Relaxed structures from a DFT study of the etch step *Ga + *NH2 + HF(g) → *Ga-F + NH3(g) (HF turning NH2 into NH3) on GaN(0001), with NH2 on three in four of the top Ga atoms and NH3 on the rest

They can include metastable forms and reference structures, such as a clean host or a free molecule. Learned potentials proposed many of the starting structures, and made any amorphous part.

A slab (Ga48H36N60), relaxed in r2SCAN+rVV10 with the first 57 atoms held:
144
Lattice="11.0056 0 0 -5.5028 9.5311 0 0 0 27.5" pbc="T T F"
H 1.828 0.011 6
H -0.904 1.588 6
H 1.828 3.165 6
H 7.331 3.188 6
H 4.598 4.766 6
H 7.33 6.342 6
H 1.828 6.365 6
H -0.904 7.942 6
H 1.828 9.52 6
N 7.339 0.003 7.02
N 4.586 1.588 6.954
N 10.085 1.588 7.02
N 1.836 3.18 7.02
N 7.339 3.174 7.02
N -0.917 4.766 6.954
N 4.582 4.766 7.02
N -3.667 6.357 7.02
N 1.836 6.351 7.02
N -0.921 7.943 7.02
N 4.586 7.943 6.954
N -3.667 9.528 7.02
Ga 3.708 0.068 7.603
Ga 0.917 1.588 7.64
Ga 6.342 1.589 7.604
Ga 3.708 3.109 7.603
Ga -1.795 3.245 7.604
Ga 0.839 4.766 7.603
Ga 6.42 4.766 7.64
Ga -1.795 6.286 7.603
Ga 3.708 6.422 7.603
Ga 0.917 7.943 7.64
Ga 6.342 7.943 7.603
Ga 3.708 9.463 7.604
N 3.668 0 9.56
N 9.171 0 9.56
N 0.917 1.589 9.56
N 6.42 1.589 9.56
N -1.834 3.177 9.56
N 3.668 3.177 9.56
N 0.917 4.766 9.56
N 6.42 4.766 9.56
N -1.834 6.354 9.56
N 3.668 6.354 9.56
N -4.586 7.943 9.56
N 0.917 7.943 9.56
Ga 1.834 0 10.198
Ga 7.337 0 10.198
Ga -0.917 1.589 10.198
Ga 4.586 1.589 10.198
Ga 1.834 3.177 10.198
Ga 7.337 3.177 10.198
Ga -0.917 4.766 10.198
Ga 4.586 4.766 10.198
Ga -3.669 6.354 10.198
Ga 1.834 6.354 10.198
Ga -0.917 7.943 10.198
Ga 4.586 7.943 10.198
N 1.836 0.003 12.144
N -0.912 1.585 12.137
N 4.586 1.586 12.146
N 1.83 3.172 12.136
N 7.337 3.183 12.137
N -0.919 4.766 12.146
N 4.592 4.765 12.136
N 1.832 6.36 12.136
N 7.334 6.354 12.144
N -0.915 7.94 12.144
N 4.587 7.944 12.146
N 1.829 9.528 12.137
Ga 9.164 0.004 12.781
Ga 0.917 1.588 12.803
Ga 6.427 1.593 12.782
Ga 3.664 3.182 12.776
Ga 9.171 3.169 12.781
Ga 0.923 4.767 12.776
Ga 6.421 4.766 12.803
Ga 3.666 6.348 12.776
Ga -1.84 6.356 12.791
Ga -4.582 7.947 12.791
Ga 0.916 7.944 12.803
Ga -1.833 9.526 12.791
N 9.156 0.005 14.723
N 0.917 1.586 14.742
N 6.432 1.6 14.723
N 3.662 3.185 14.714
N 9.175 3.161 14.722
N 0.927 4.767 14.714
N 6.422 4.767 14.742
N -1.845 6.35 14.745
N 3.665 6.345 14.714
N 0.915 7.944 14.742
N -4.584 7.954 14.745
N -1.825 9.524 14.745
Ga 4.592 1.602 15.285
Ga -0.908 4.753 15.285
Ga 4.57 7.941 15.285
Ga 1.844 0.014 15.404
Ga 7.323 0.003 15.398
Ga 10.094 1.575 15.399
Ga 1.832 3.179 15.392
Ga 7.347 3.188 15.398
Ga 4.585 4.762 15.392
Ga 1.838 6.355 15.392
Ga 7.32 6.355 15.404
Ga -0.91 7.927 15.405
N 7.179 0.073 17.312
N 1.984 0.165 17.307
N 10.104 1.417 17.312
N 4.644 1.698 17.276
N 1.732 3.197 17.304
N 7.48 3.279 17.312
N -0.852 4.661 17.276
N 4.619 4.668 17.304
N 1.902 6.434 17.304
N 7.118 6.405 17.307
N -0.85 7.729 17.307
N 4.461 7.938 17.276
H 4.691 2.703 17.537
H -0.005 4.119 17.537
H 3.567 7.475 17.536
H 5.484 1.182 17.589
H 3.786 1.286 17.65
H 1.842 2.22 17.586
H -1.718 4.191 17.588
H 5.41 5.251 17.586
H -0.78 5.611 17.648
H 1 6.827 17.586
H 5.247 7.4 17.649
H 4.486 8.922 17.59
H 8.037 0.452 17.703
H -0.067 1.867 17.678
H 9.349 1.975 17.703
H 7.374 2.347 17.705
H 2.554 3.646 17.7
H 6.673 3.777 17.678
H 3.82 5.155 17.699
H 1.881 5.499 17.701
H -3.661 7.309 17.702
H -1.747 7.48 17.707
H 1.655 8.656 17.678
H -2.854 9.046 17.708
H 1.116 0.09 17.826
H 7.621 5.696 17.829
H -0.48 8.517 17.826

A slab (FGa48H37N60), relaxed in r2SCAN+rVV10 with the first 57 atoms held:
146
Lattice="11.0056 0 0 -5.5028 9.5311 0 0 0 27.5" pbc="T T F"
H 1.828 0.011 6
H -0.904 1.588 6
H 1.828 3.165 6
H 7.331 3.188 6
H 4.598 4.766 6
H 7.33 6.342 6
H 1.828 6.365 6
H -0.904 7.942 6
H 1.828 9.52 6
N 7.339 0.003 7.02
N 4.586 1.588 6.954
N 10.085 1.588 7.02
N 1.836 3.18 7.02
N 7.339 3.174 7.02
N -0.917 4.766 6.954
N 4.582 4.766 7.02
N -3.667 6.357 7.02
N 1.836 6.351 7.02
N -0.921 7.943 7.02
N 4.586 7.943 6.954
N -3.667 9.528 7.02
Ga 3.708 0.068 7.603
Ga 0.917 1.588 7.64
Ga 6.342 1.589 7.604
Ga 3.708 3.109 7.603
Ga -1.795 3.245 7.604
Ga 0.839 4.766 7.603
Ga 6.42 4.766 7.64
Ga -1.795 6.286 7.603
Ga 3.708 6.422 7.603
Ga 0.917 7.943 7.64
Ga 6.342 7.943 7.603
Ga 3.708 9.463 7.604
N 3.668 0 9.56
N 9.171 0 9.56
N 0.917 1.589 9.56
N 6.42 1.589 9.56
N -1.834 3.177 9.56
N 3.668 3.177 9.56
N 0.917 4.766 9.56
N 6.42 4.766 9.56
N -1.834 6.354 9.56
N 3.668 6.354 9.56
N -4.586 7.943 9.56
N 0.917 7.943 9.56
Ga 1.834 0 10.198
Ga 7.337 0 10.198
Ga -0.917 1.589 10.198
Ga 4.586 1.589 10.198
Ga 1.834 3.177 10.198
Ga 7.337 3.177 10.198
Ga -0.917 4.766 10.198
Ga 4.586 4.766 10.198
Ga -3.669 6.354 10.198
Ga 1.834 6.354 10.198
Ga -0.917 7.943 10.198
Ga 4.586 7.943 10.198
N 1.837 0.006 12.142
N 7.334 0.001 12.135
N -0.911 1.584 12.138
N 4.585 1.591 12.145
N 1.828 3.176 12.14
N 7.336 3.179 12.14
N -0.919 4.759 12.146
N 4.592 4.764 12.136
N 1.831 6.358 12.134
N 7.333 6.352 12.14
N -0.916 7.942 12.147
N 4.589 7.943 12.145
Ga 3.668 0.006 12.786
Ga 9.165 0.003 12.783
Ga 0.917 1.589 12.807
Ga 6.422 1.59 12.792
Ga 3.662 3.184 12.785
Ga 9.169 3.162 12.789
Ga 0.92 4.769 12.785
Ga 6.421 4.763 12.804
Ga -1.84 6.348 12.776
Ga 3.667 6.348 12.773
Ga -4.576 7.947 12.786
Ga 0.926 7.947 12.79
N 3.678 0.008 14.746
N 0.923 1.585 14.745
N 6.425 1.59 14.732
N 9.174 3.149 14.731
N 3.656 3.19 14.721
N 0.916 4.779 14.732
N 6.425 4.768 14.742
N -1.842 6.347 14.73
N 3.657 6.347 14.708
N -4.571 7.953 14.736
N 0.926 7.951 14.729
N 3.659 9.526 14.721
Ga 4.599 1.615 15.327
Ga -0.924 4.748 15.297
Ga -0.907 7.946 15.3
Ga 4.582 7.934 15.267
Ga 1.848 0.012 15.42
Ga 7.343 0.009 15.422
Ga 10.1 1.559 15.411
Ga 1.824 3.183 15.397
Ga 7.337 3.18 15.413
Ga 4.587 4.77 15.392
Ga 1.832 6.362 15.394
Ga 7.323 6.355 15.398
N 7.391 0.138 17.294
N 1.987 0.16 17.307
N 10.167 1.291 17.301
N 4.446 1.815 17.281
N 7.463 3.245 17.314
N 1.623 3.253 17.303
N -0.968 4.51 17.288
N 4.589 4.703 17.297
N 1.917 6.412 17.301
N 7.197 6.414 17.303
N -0.89 7.711 17.256
N 4.615 7.897 17.258
H -0.096 7.084 17.402
H 3.47 1.575 17.483
H 4.578 2.824 17.505
H -1.844 3.964 17.496
H -0.09 3.982 17.51
H -1.742 7.204 17.488
H 5.442 7.357 17.545
H 1.722 2.295 17.639
H 7.433 2.269 17.623
H 3.775 5.215 17.635
H 5.387 5.248 17.621
H 3.775 7.421 17.6
H 4.679 8.889 17.562
H 9.261 1.487 17.713
H 6.632 3.668 17.718
H 2.389 3.755 17.741
H 1.709 7.3 17.745
H 1.124 0.147 17.835
H -0.184 1.92 17.751
H 1.546 5.648 17.849
H 7.554 5.633 17.842
H -3.584 7.289 17.76
H -2.791 9.22 17.831
H 2.686 9.306 17.788
H 6.573 0.008 17.89
H 4.967 1.199 17.932
H -0.98 5.344 17.86
H -0.72 8.534 18.024
F -0.425 9.417 18.94

A slab (FGa48H37N60), relaxed in r2SCAN+rVV10 with the first 57 atoms held:
146
Lattice="11.0056 0 0 -5.5028 9.5311 0 0 0 27.5" pbc="T T F"
H 1.828 0.011 6
H -0.904 1.588 6
H 1.828 3.165 6
H 7.331 3.188 6
H 4.598 4.766 6
H 7.33 6.342 6
H 1.828 6.365 6
H -0.904 7.942 6
H 1.828 9.52 6
N 7.339 0.003 7.02
N 4.586 1.588 6.954
N 10.085 1.588 7.02
N 1.836 3.18 7.02
N 7.339 3.174 7.02
N -0.917 4.766 6.954
N 4.582 4.766 7.02
N -3.667 6.357 7.02
N 1.836 6.351 7.02
N -0.921 7.943 7.02
N 4.586 7.943 6.954
N -3.667 9.528 7.02
Ga 3.708 0.068 7.603
Ga 0.917 1.588 7.64
Ga 6.342 1.589 7.604
Ga 3.708 3.109 7.603
Ga -1.795 3.245 7.604
Ga 0.839 4.766 7.603
Ga 6.42 4.766 7.64
Ga -1.795 6.286 7.603
Ga 3.708 6.422 7.603
Ga 0.917 7.943 7.64
Ga 6.342 7.943 7.603
Ga 3.708 9.463 7.604
N 3.668 0 9.56
N 9.171 0 9.56
N 0.917 1.589 9.56
N 6.42 1.589 9.56
N -1.834 3.177 9.56
N 3.668 3.177 9.56
N 0.917 4.766 9.56
N 6.42 4.766 9.56
N -1.834 6.354 9.56
N 3.668 6.354 9.56
N -4.586 7.943 9.56
N 0.917 7.943 9.56
Ga 1.834 0 10.198
Ga 7.337 0 10.198
Ga -0.917 1.589 10.198
Ga 4.586 1.589 10.198
Ga 1.834 3.177 10.198
Ga 7.337 3.177 10.198
Ga -0.917 4.766 10.198
Ga 4.586 4.766 10.198
Ga -3.669 6.354 10.198
Ga 1.834 6.354 10.198
Ga -0.917 7.943 10.198
Ga 4.586 7.943 10.198
N 1.833 0.003 12.144
N -0.913 1.586 12.139
N 4.585 1.588 12.144
N 1.828 3.172 12.136
N 7.339 3.182 12.137
N -0.919 4.766 12.145
N 4.594 4.765 12.133
N -3.669 6.354 12.145
N 1.831 6.357 12.136
N -0.916 7.94 12.148
N 4.588 7.945 12.146
N 1.83 9.529 12.136
Ga 3.665 0 12.787
Ga 9.164 0.004 12.785
Ga 0.915 1.587 12.806
Ga 6.426 1.593 12.78
Ga 3.663 3.184 12.772
Ga 9.173 3.17 12.788
Ga 0.919 4.765 12.782
Ga 6.422 4.765 12.802
Ga 3.668 6.348 12.774
Ga -1.838 6.35 12.793
Ga -4.582 7.945 12.793
Ga 0.921 7.943 12.795
N 3.673 0 14.743
N 9.153 0.002 14.728
N 0.917 1.583 14.745
N 6.428 1.598 14.718
N -1.828 3.166 14.727
N 3.661 3.19 14.705
N 0.922 4.766 14.719
N 6.425 4.768 14.739
N 3.665 6.345 14.707
N -4.583 7.95 14.748
N 0.924 7.944 14.739
N -1.837 6.35 14.754
Ga 4.589 1.613 15.283
Ga -0.907 4.756 15.325
Ga 4.57 7.937 15.29
Ga 1.84 0.01 15.414
Ga 7.323 0.007 15.405
Ga 10.091 1.575 15.403
Ga 1.835 3.178 15.39
Ga 7.344 3.186 15.398
Ga 4.587 4.766 15.389
Ga 1.837 6.351 15.389
Ga 7.321 6.353 15.407
Ga -0.897 7.935 15.351
N 7.133 0.104 17.311
N 1.886 0.186 17.319
N 10.079 1.388 17.313
N 4.617 1.757 17.274
N 1.718 3.172 17.295
N 7.48 3.234 17.305
N -0.871 4.544 17.3
N 4.619 4.655 17.296
N 1.966 6.381 17.287
N 7.148 6.382 17.308
N -1.013 7.929 17.3
N 4.444 7.915 17.277
H -1.981 7.644 17.441
H 4.663 2.78 17.501
H -1.735 4.027 17.549
H -0.026 3.967 17.496
H 3.551 7.431 17.518
H 5.459 1.264 17.612
H 1.83 2.196 17.579
H 5.427 5.211 17.587
H -0.939 8.881 17.643
H 4.461 8.895 17.602
H 0.963 0.24 17.737
H 3.756 1.369 17.664
H -0.135 1.892 17.706
H 9.28 1.89 17.693
H 7.309 2.303 17.678
H 2.498 3.646 17.738
H 6.732 3.795 17.702
H 3.828 5.154 17.695
H 1.852 5.446 17.668
H 1.193 6.867 17.724
H -3.787 7.296 17.737
H 5.218 7.381 17.67
H 1.404 8.732 17.71
H 8.011 0.353 17.756
H -0.78 5.358 17.916
H -3.302 5.734 17.854
H -3.084 9.058 17.867
H -0.548 7.193 18.356
F -0.324 6.564 19.188

A slab (FGa48H37N60), relaxed in r2SCAN+rVV10 with the first 57 atoms held:
146
Lattice="11.0056 0 0 -5.5028 9.5311 0 0 0 27.5" pbc="T T F"
H 1.828 0.011 6
H -0.904 1.588 6
H 1.828 3.165 6
H 7.331 3.188 6
H 4.598 4.766 6
H 7.33 6.342 6
H 1.828 6.365 6
H -0.904 7.942 6
H 1.828 9.52 6
N 7.339 0.003 7.02
N 4.586 1.588 6.954
N 10.085 1.588 7.02
N 1.836 3.18 7.02
N 7.339 3.174 7.02
N -0.917 4.766 6.954
N 4.582 4.766 7.02
N -3.667 6.357 7.02
N 1.836 6.351 7.02
N -0.921 7.943 7.02
N 4.586 7.943 6.954
N -3.667 9.528 7.02
Ga 3.708 0.068 7.603
Ga 0.917 1.588 7.64
Ga 6.342 1.589 7.604
Ga 3.708 3.109 7.603
Ga -1.795 3.245 7.604
Ga 0.839 4.766 7.603
Ga 6.42 4.766 7.64
Ga -1.795 6.286 7.603
Ga 3.708 6.422 7.603
Ga 0.917 7.943 7.64
Ga 6.342 7.943 7.603
Ga 3.708 9.463 7.604
N 3.668 0 9.56
N 9.171 0 9.56
N 0.917 1.589 9.56
N 6.42 1.589 9.56
N -1.834 3.177 9.56
N 3.668 3.177 9.56
N 0.917 4.766 9.56
N 6.42 4.766 9.56
N -1.834 6.354 9.56
N 3.668 6.354 9.56
N -4.586 7.943 9.56
N 0.917 7.943 9.56
Ga 1.834 0 10.198
Ga 7.337 0 10.198
Ga -0.917 1.589 10.198
Ga 4.586 1.589 10.198
Ga 1.834 3.177 10.198
Ga 7.337 3.177 10.198
Ga -0.917 4.766 10.198
Ga 4.586 4.766 10.198
Ga -3.669 6.354 10.198
Ga 1.834 6.354 10.198
Ga -0.917 7.943 10.198
Ga 4.586 7.943 10.198
N 1.837 0.003 12.141
N -0.91 1.586 12.133
N 4.583 1.589 12.147
N 1.832 3.175 12.14
N 7.335 3.183 12.136
N -0.919 4.767 12.144
N 4.591 4.762 12.143
N 1.835 6.357 12.14
N 7.333 6.353 12.142
N -0.915 7.941 12.144
N 4.587 7.94 12.145
N 1.828 9.529 12.133
Ga 9.165 0.004 12.771
Ga 0.919 1.587 12.802
Ga 6.424 1.592 12.781
Ga 3.664 3.18 12.792
Ga 9.17 3.168 12.774
Ga 0.92 4.766 12.78
Ga 6.421 4.767 12.807
Ga 3.671 6.347 12.786
Ga -1.842 6.355 12.787
Ga -4.58 7.947 12.789
Ga 0.919 7.944 12.795
Ga -1.835 9.529 12.791
N 9.161 0.004 14.705
N 0.92 1.585 14.735
N 6.428 1.594 14.716
N 3.658 3.179 14.741
N 9.175 3.161 14.71
N 0.915 4.771 14.724
N 6.424 4.768 14.747
N 3.672 6.344 14.736
N -1.848 6.356 14.741
N 0.922 7.942 14.734
N -4.582 7.956 14.736
N -1.827 9.524 14.745
Ga 4.593 1.591 15.315
Ga -0.925 4.757 15.282
Ga 4.579 7.95 15.281
Ga 1.846 0.013 15.42
Ga 7.336 0.002 15.394
Ga 10.094 1.575 15.38
Ga 1.819 3.177 15.403
Ga 7.346 3.178 15.388
Ga 4.591 4.75 15.41
Ga 1.836 6.353 15.382
Ga 7.315 6.362 15.41
Ga -0.904 7.942 15.371
N 7.23 0.072 17.295
N 1.943 0.179 17.293
N 10.122 1.392 17.29
N 4.767 1.643 17.284
N 1.619 3.176 17.302
N 7.511 3.261 17.298
N -0.948 4.531 17.276
N 4.742 4.608 17.304
N 1.933 6.401 17.3
N 7.133 6.459 17.309
N -0.864 7.815 17.309
N 4.544 8.059 17.276
H 5.618 1.099 17.539
H 4.896 2.633 17.541
H -0.118 3.939 17.503
H -1.853 4.034 17.49
H -1.583 7.134 17.541
H 4.628 9.081 17.502
H -0.057 1.873 17.637
H 1.927 2.261 17.641
H 6.693 3.763 17.641
H 2.825 5.985 17.554
H 0.035 7.414 17.574
H 5.327 7.513 17.649
H 8.107 0.381 17.702
H 9.35 1.893 17.717
H 7.401 2.329 17.692
H 5.321 5.349 17.694
H 1.253 5.797 17.749
H -3.572 7.348 17.694
H 3.659 7.722 17.653
H 1.595 8.665 17.666
H 1.083 0.177 17.823
H 3.979 1.261 17.804
H 2.157 3.881 17.786
H -0.903 5.379 17.828
H -2.851 9.246 17.844
H 3.917 4.5 17.877
H 7.543 5.71 17.856
H -1.082 8.698 18.423
F -1.353 9.238 19.262

A slab (FGa48H34N59), relaxed in r2SCAN+rVV10 with the first 57 atoms held:
142
Lattice="11.0056 0 0 -5.5028 9.5311 0 0 0 27.5" pbc="T T F"
H 1.828 0.011 6
H -0.904 1.588 6
H 1.828 3.165 6
H 7.331 3.188 6
H 4.598 4.766 6
H 7.33 6.342 6
H 1.828 6.365 6
H -0.904 7.942 6
H 1.828 9.52 6
N 7.339 0.003 7.02
N 4.586 1.588 6.954
N 10.085 1.588 7.02
N 1.836 3.18 7.02
N 7.339 3.174 7.02
N -0.917 4.766 6.954
N 4.582 4.766 7.02
N -3.667 6.357 7.02
N 1.836 6.351 7.02
N -0.921 7.943 7.02
N 4.586 7.943 6.954
N -3.667 9.528 7.02
Ga 3.708 0.068 7.603
Ga 0.917 1.588 7.64
Ga 6.342 1.589 7.604
Ga 3.708 3.109 7.603
Ga -1.795 3.245 7.604
Ga 0.839 4.766 7.603
Ga 6.42 4.766 7.64
Ga -1.795 6.286 7.603
Ga 3.708 6.422 7.603
Ga 0.917 7.943 7.64
Ga 6.342 7.943 7.603
Ga 3.708 9.463 7.604
N 3.668 0 9.56
N 9.171 0 9.56
N 0.917 1.589 9.56
N 6.42 1.589 9.56
N -1.834 3.177 9.56
N 3.668 3.177 9.56
N 0.917 4.766 9.56
N 6.42 4.766 9.56
N -1.834 6.354 9.56
N 3.668 6.354 9.56
N -4.586 7.943 9.56
N 0.917 7.943 9.56
Ga 1.834 0 10.198
Ga 7.337 0 10.198
Ga -0.917 1.589 10.198
Ga 4.586 1.589 10.198
Ga 1.834 3.177 10.198
Ga 7.337 3.177 10.198
Ga -0.917 4.766 10.198
Ga 4.586 4.766 10.198
Ga -3.669 6.354 10.198
Ga 1.834 6.354 10.198
Ga -0.917 7.943 10.198
Ga 4.586 7.943 10.198
N 1.833 0.004 12.139
N 7.334 0.002 12.14
N -0.914 1.584 12.14
N 4.587 1.591 12.146
N 1.829 3.173 12.135
N 7.339 3.182 12.143
N -0.919 4.762 12.145
N 4.591 4.763 12.138
N 1.836 6.359 12.136
N 7.329 6.351 12.139
N -0.911 7.941 12.143
N 4.585 7.942 12.145
Ga 3.665 0 12.773
Ga 9.168 0.001 12.792
Ga 0.915 1.588 12.805
Ga 6.426 1.594 12.79
Ga 3.66 3.183 12.783
Ga 9.173 3.165 12.791
Ga 0.924 4.768 12.775
Ga 6.419 4.764 12.808
Ga 3.67 6.347 12.785
Ga -1.845 6.352 12.771
Ga -4.583 7.946 12.789
Ga 0.927 7.945 12.794
N 0.918 1.586 14.739
N 6.427 1.604 14.74
N -1.822 3.162 14.74
N 3.65 3.182 14.725
N 0.924 4.774 14.711
N 6.421 4.765 14.747
N 3.666 6.338 14.725
N -1.849 6.356 14.72
N 0.926 7.946 14.74
N -4.582 7.953 14.731
N -1.83 9.527 14.723
N 3.652 9.526 14.732
Ga 4.584 1.597 15.289
Ga -0.911 4.769 15.276
Ga -0.913 7.937 15.291
Ga 4.579 7.935 15.303
Ga 1.838 0.009 15.408
Ga 7.325 0.006 15.418
Ga 10.1 1.56 15.417
Ga 1.815 3.179 15.397
Ga 7.353 3.194 15.408
Ga 4.587 4.754 15.403
Ga 1.837 6.355 15.398
Ga 7.32 6.362 15.413
F -0.938 7.868 17.139
N 2.039 0.137 17.295
N 7.372 0.074 17.315
N 10.149 1.3 17.297
N 4.435 1.632 17.273
N 1.623 3.248 17.306
N 7.521 3.331 17.308
N 4.6 4.601 17.315
N -0.895 4.806 17.272
N 1.894 6.428 17.306
N 7.188 6.372 17.313
N 4.591 7.84 17.285
H 3.486 1.244 17.49
H 9.24 0.993 17.644
H 1.589 2.284 17.634
H 4.525 2.619 17.578
H -0.049 4.281 17.569
H -1.766 4.359 17.593
H 7.436 5.442 17.646
H -0.862 5.771 17.599
H 1.108 6.982 17.635
H 5.421 7.289 17.566
H 3.71 7.402 17.596
H 4.659 8.797 17.644
H 5.125 1.033 17.714
H 7.036 0.958 17.674
H 8.073 2.579 17.704
H 2.469 3.615 17.734
H 3.814 5.12 17.699
H 5.409 5.112 17.663
H 1.734 5.505 17.7
H -3.142 7.005 17.727
H -2.926 8.902 17.686
H 1.137 0.178 17.759
H 6.642 3.373 17.814
H 1.376 8.868 17.799
H -0.513 2.062 17.867

A slab (FGa48H34N59), relaxed in r2SCAN+rVV10 with the first 57 atoms held:
142
Lattice="11.0056 0 0 -5.5028 9.5311 0 0 0 27.5" pbc="T T F"
H 1.83 0.01 6
H -0.9 1.59 6
H 1.83 3.17 6
H 7.33 3.19 6
H 4.6 4.77 6
H 7.33 6.34 6
H 1.83 6.37 6
H -0.9 7.94 6
H 1.83 9.52 6
N 7.34 0 7.02
N 4.59 1.59 6.95
N 10.08 1.59 7.02
N 1.84 3.18 7.02
N 7.34 3.17 7.02
N -0.92 4.77 6.95
N 4.58 4.77 7.02
N -3.67 6.36 7.02
N 1.84 6.35 7.02
N -0.92 7.94 7.02
N 4.59 7.94 6.95
N -3.67 9.53 7.02
Ga 3.71 0.07 7.6
Ga 0.92 1.59 7.64
Ga 6.34 1.59 7.6
Ga 3.71 3.11 7.6
Ga -1.79 3.24 7.6
Ga 0.84 4.77 7.6
Ga 6.42 4.77 7.64
Ga -1.8 6.29 7.6
Ga 3.71 6.42 7.6
Ga 0.92 7.94 7.64
Ga 6.34 7.94 7.6
Ga 3.71 9.46 7.6
N 3.67 0 9.56
N 9.17 0 9.56
N 0.92 1.59 9.56
N 6.42 1.59 9.56
N -1.83 3.18 9.56
N 3.67 3.18 9.56
N 0.92 4.77 9.56
N 6.42 4.77 9.56
N -1.83 6.35 9.56
N 3.67 6.35 9.56
N 0.92 7.94 9.56
N 6.416 7.94 9.56
Ga 1.83 0 10.2
Ga 7.34 0 10.2
Ga 4.59 1.59 10.2
Ga 10.086 1.59 10.2
Ga 1.83 3.18 10.2
Ga 7.34 3.18 10.2
Ga -0.92 4.77 10.2
Ga 4.59 4.77 10.2
Ga 1.83 6.35 10.2
Ga 7.336 6.35 10.2
Ga -0.92 7.94 10.2
Ga 4.59 7.94 10.2
N 1.833 0.005 12.143
N 7.335 -0.001 12.138
N -0.913 1.584 12.143
N 4.586 1.592 12.145
N 1.828 3.173 12.141
N 7.339 3.184 12.14
N -0.918 4.762 12.148
N 4.593 4.766 12.139
N 1.833 6.356 12.138
N 7.332 6.352 12.142
N -0.915 7.941 12.147
N 4.588 7.944 12.15
Ga 3.667 0.004 12.779
Ga 9.165 0.002 12.792
Ga 0.915 1.588 12.812
Ga 6.426 1.593 12.784
Ga 3.663 3.185 12.782
Ga 9.171 3.166 12.791
Ga 0.923 4.766 12.787
Ga 6.42 4.766 12.809
Ga -1.842 6.35 12.779
Ga 3.667 6.349 12.783
Ga -4.579 7.947 12.794
Ga 0.926 7.943 12.792
N 3.678 0.003 14.733
N 6.43 1.597 14.72
N 3.659 3.188 14.721
N 9.176 3.159 14.734
N 0.924 4.77 14.728
N 6.422 4.77 14.746
N -1.843 6.349 14.733
N 3.66 6.347 14.72
N 0.924 7.945 14.735
N -4.576 7.953 14.74
N 3.652 9.529 14.738
N 0.918 1.584 14.752
Ga 4.595 1.608 15.295
Ga -0.913 4.755 15.293
Ga -0.911 7.936 15.287
Ga 4.581 7.934 15.294
Ga 1.846 0.011 15.419
Ga 7.329 0.008 15.411
Ga 10.095 1.569 15.416
Ga 1.828 3.178 15.405
Ga 7.341 3.187 15.406
Ga 4.586 4.767 15.398
Ga 1.834 6.359 15.408
Ga 7.323 6.357 15.418
F -0.913 7.892 17.138
N 2.09 0.122 17.305
N 7.143 0.112 17.312
N 10.131 1.336 17.315
N 4.601 1.714 17.281
N 1.693 3.201 17.315
N 7.459 3.241 17.316
N -0.93 4.679 17.288
N 4.589 4.679 17.31
N 1.917 6.407 17.317
N 7.207 6.383 17.322
N 4.593 7.91 17.282
H 4.59 2.722 17.535
H 3.753 1.247 17.627
H 5.452 1.267 17.641
H 1.814 2.229 17.611
H 7.416 2.271 17.635
H -1.792 4.168 17.565
H -0.08 4.162 17.578
H 5.378 5.231 17.644
H 3.738 7.431 17.603
H 5.435 7.397 17.588
H -2.752 8.948 17.618
H 4.624 8.903 17.581
H 0.934 8.975 17.609
H 9.282 1.693 17.744
H -0.13 1.895 17.721
H 2.495 3.67 17.727
H 6.61 3.651 17.697
H 3.782 5.19 17.665
H 1.686 5.501 17.712
H 7.48 5.483 17.71
H -0.928 5.615 17.687
H 1.204 7.036 17.671
H -3.144 7.052 17.713
H 2.478 9.41 17.832
H 1.244 0.012 17.853
